Relaxed structures: TiPd2Ag4

A uniaxial stress strained TiPd2Ag4 along [010]. Positive strain is tensile. Indices refer to the conventional cell of the ordered crystal (C2/m). The atoms and the rest of the lattice relaxed, so that the only stress is the imposed one.

TiPd2Ag4 (C2/m), -1% uniaxial strain along [010], relaxed in r2SCAN (VASP):
{"group": "C2/m", "cell": {"a": 9.602, "b": 3.689, "c": 6.501, "beta": 96.5}, "sites": [["Ag", "4i", 0.1436, 0, 0.433], ["Ag", "4i", 0.2191, 0.5, 0.1438], ["Pd", "4i", 0.0589, 0.5, 0.7321], ["Ti", "2a", 0, 0, 0]]}

TiPd2Ag4 (C2/m), -1% uniaxial strain along [010], relaxed in PBEsol (VASP):
{"group": "C2/m", "cell": {"a": 9.349, "b": 3.74, "c": 6.349, "beta": 96.5}, "sites": [["Ag", "4i", 0.1443, 0, 0.4303], ["Ag", "4i", 0.218, 0.5, 0.1421], ["Pd", "4i", 0.061, 0.5, 0.7275], ["Ti", "2a", 0, 0, 0]]}

TiPd2Ag4 (C2/m), -0.5% uniaxial strain along [010], relaxed in r2SCAN (VASP):
{"group": "C2/m", "cell": {"a": 9.578, "b": 3.707, "c": 6.484, "beta": 96.46}, "sites": [["Ag", "4i", 0.1437, 0, 0.4327], ["Ag", "4i", 0.219, 0.5, 0.1435], ["Pd", "4i", 0.0591, 0.5, 0.7317], ["Ti", "2a", 0, 0, 0]]}

TiPd2Ag4 (C2/m), -0.5% uniaxial strain along [010], relaxed in PBEsol (VASP):
{"group": "C2/m", "cell": {"a": 9.327, "b": 3.759, "c": 6.332, "beta": 96.46}, "sites": [["Ag", "4i", 0.1444, 0, 0.4301], ["Ag", "4i", 0.2179, 0.5, 0.1419], ["Pd", "4i", 0.0611, 0.5, 0.7272], ["Ti", "2a", 0, 0, 0]]}

TiPd2Ag4 (C2/m), +0.5% uniaxial strain along [010], relaxed in r2SCAN (VASP):
{"group": "C2/m", "cell": {"a": 9.532, "b": 3.744, "c": 6.448, "beta": 96.38}, "sites": [["Ag", "4i", 0.1438, 0, 0.432], ["Ag", "4i", 0.219, 0.5, 0.1431], ["Pd", "4i", 0.0593, 0.5, 0.731], ["Ti", "2a", 0, 0, 0]]}

TiPd2Ag4 (C2/m), +0.5% uniaxial strain along [010], relaxed in PBEsol (VASP):
{"group": "C2/m", "cell": {"a": 9.287, "b": 3.797, "c": 6.297, "beta": 96.36}, "sites": [["Ag", "4i", 0.1445, 0, 0.4296], ["Ag", "4i", 0.2179, 0.5, 0.1416], ["Pd", "4i", 0.0613, 0.5, 0.7267], ["Ti", "2a", 0, 0, 0]]}

TiPd2Ag4 (C2/m), +1% uniaxial strain along [010], relaxed in r2SCAN (VASP):
{"group": "C2/m", "cell": {"a": 9.509, "b": 3.763, "c": 6.43, "beta": 96.33}, "sites": [["Ag", "4i", 0.1439, 0, 0.4317], ["Ag", "4i", 0.2189, 0.5, 0.143], ["Pd", "4i", 0.0595, 0.5, 0.7307], ["Ti", "2a", 0, 0, 0]]}

TiPd2Ag4 (C2/m), +1% uniaxial strain along [010], relaxed in PBEsol (VASP):
{"group": "C2/m", "cell": {"a": 9.268, "b": 3.816, "c": 6.279, "beta": 96.3}, "sites": [["Ag", "4i", 0.1445, 0, 0.4294], ["Ag", "4i", 0.2178, 0.5, 0.1414], ["Pd", "4i", 0.0615, 0.5, 0.7265], ["Ti", "2a", 0, 0, 0]]}

TiPd2Ag4 (C2/m), +1% uniaxial strain along [010], other dimensions held, relaxed in r2SCAN (VASP):
{"group": "C2/m", "cell": {"a": 9.556, "b": 3.763, "c": 6.466, "beta": 96.42}, "sites": [["Ag", "4i", 0.1438, 0, 0.432], ["Ag", "4i", 0.2191, 0.5, 0.1432], ["Pd", "4i", 0.059, 0.5, 0.7318], ["Ti", "2a", 0, 0, 0]]}

TiPd2Ag4 (C2/m), +1% uniaxial strain along [010], other dimensions held, relaxed in PBEsol (VASP):
{"group": "C2/m", "cell": {"a": 9.307, "b": 3.816, "c": 6.314, "beta": 96.41}, "sites": [["Ag", "4i", 0.1444, 0, 0.4296], ["Ag", "4i", 0.218, 0.5, 0.1416], ["Pd", "4i", 0.0611, 0.5, 0.7272], ["Ti", "2a", 0, 0, 0]]}
